Relaxed structures from a DFT study of the gas-phase reaction Mo(N(CH3)2)4 + cyclo[CH2SiH2CH2SiH2] → Mo(CH2SiH2CH2SiH2N(CH3)2)(N(CH3)2)3; second reactant: a molecular model of a carbosilane ring of two Si, surface modeled: a low-k organosilicate

They can include metastable forms and fragments. Learned potentials proposed many of the starting structures.

A free molecule (10 C, 32 H, 1 Mo, 4 N and 2 Si atoms, singlet), relaxed in ωB97X-D3(BJ):
49
pbc="F F F"
Mo 1.445 0.463 -0.174
C 0.705 0.373 -2.163
H 0.58 -0.705 -2.381
H 1.447 0.781 -2.874
Si -0.908 1.258 -2.36
H -1.558 1.006 -3.685
H -0.684 2.731 -2.284
C -2.124 0.726 -1.033
H -1.597 0.669 -0.068
H -2.938 1.464 -0.955
Si -2.826 -0.949 -1.419
H -3.909 -0.781 -2.439
H -1.808 -1.847 -2.034
N -3.355 -1.751 0.016
C -4.073 -1.043 1.056
H -5.173 -1.103 0.935
H -3.826 -1.459 2.051
H -3.791 0.021 1.062
C -3.642 -3.171 -0.021
H -4.709 -3.387 -0.232
H -3.392 -3.645 0.947
H -3.037 -3.662 -0.8
C 0.209 3.016 0.785
H -0.546 2.288 1.114
H -0.269 3.712 0.071
H 0.529 3.603 1.666
N 1.341 2.327 0.186
C 2.357 3.254 -0.292
H 2.756 3.871 0.536
H 3.193 2.697 -0.74
H 1.947 3.941 -1.056
C 3.756 -1.295 -0.647
H 4.69 -1.118 -1.214
H 3.004 -1.66 -1.366
H 3.956 -2.102 0.086
N 3.285 -0.08 -0.008
C 4.193 0.404 1.017
H 5.18 0.663 0.587
H 4.365 -0.352 1.809
H 3.781 1.308 1.49
C 0.209 -0.284 2.483
H -0.862 -0.393 2.744
H 0.51 0.752 2.702
H 0.782 -0.959 3.148
N 0.437 -0.583 1.083
C 0.152 -1.969 0.747
H 0.703 -2.674 1.4
H 0.444 -2.172 -0.298
H -0.929 -2.186 0.825

A free molecule (10 C, 32 H, 1 Mo, 4 N and 2 Si atoms, triplet), relaxed in ωB97X-D3(BJ):
49
pbc="F F F"
Mo 0.059 0.674 -1.418
C 0.798 0.644 0.565
H -0.052 0.62 1.268
H 1.392 1.553 0.773
Si 1.865 -0.858 0.797
H 1.307 -2.035 0.07
H 3.221 -0.607 0.235
C 2.08 -1.377 2.593
H 2.407 -0.514 3.196
H 2.893 -2.122 2.645
Si 0.58 -2.173 3.345
H 0.907 -2.639 4.732
H 0.174 -3.373 2.563
N -0.78 -1.105 3.321
C -0.665 0.213 3.916
H -1.349 0.925 3.419
H -0.907 0.215 4.998
H 0.357 0.604 3.795
C -2.123 -1.649 3.405
H -2.472 -1.767 4.45
H -2.165 -2.635 2.918
H -2.84 -0.987 2.886
C -2.109 -0.884 -2.435
H -1.97 -1.886 -2.888
H -3.19 -0.752 -2.229
H -1.836 -0.138 -3.206
N -1.304 -0.705 -1.243
C -1.653 -1.615 -0.174
H -1.439 -2.668 -0.444
H -1.09 -1.377 0.738
H -2.731 -1.543 0.069
C -0.888 2.946 -2.997
H -0.553 2.202 -3.741
H -0.377 3.898 -3.24
H -1.976 3.101 -3.141
N -0.572 2.498 -1.654
C -0.971 3.437 -0.626
H -2.062 3.628 -0.646
H -0.712 3.044 0.368
H -0.46 4.412 -0.752
C 2.986 0.864 -2.227
H 3.784 0.11 -2.09
H 3.256 1.487 -3.103
H 2.981 1.513 -1.339
N 1.689 0.244 -2.405
C 1.639 -0.664 -3.534
H 1.883 -0.155 -4.488
H 0.633 -1.105 -3.633
H 2.353 -1.501 -3.41
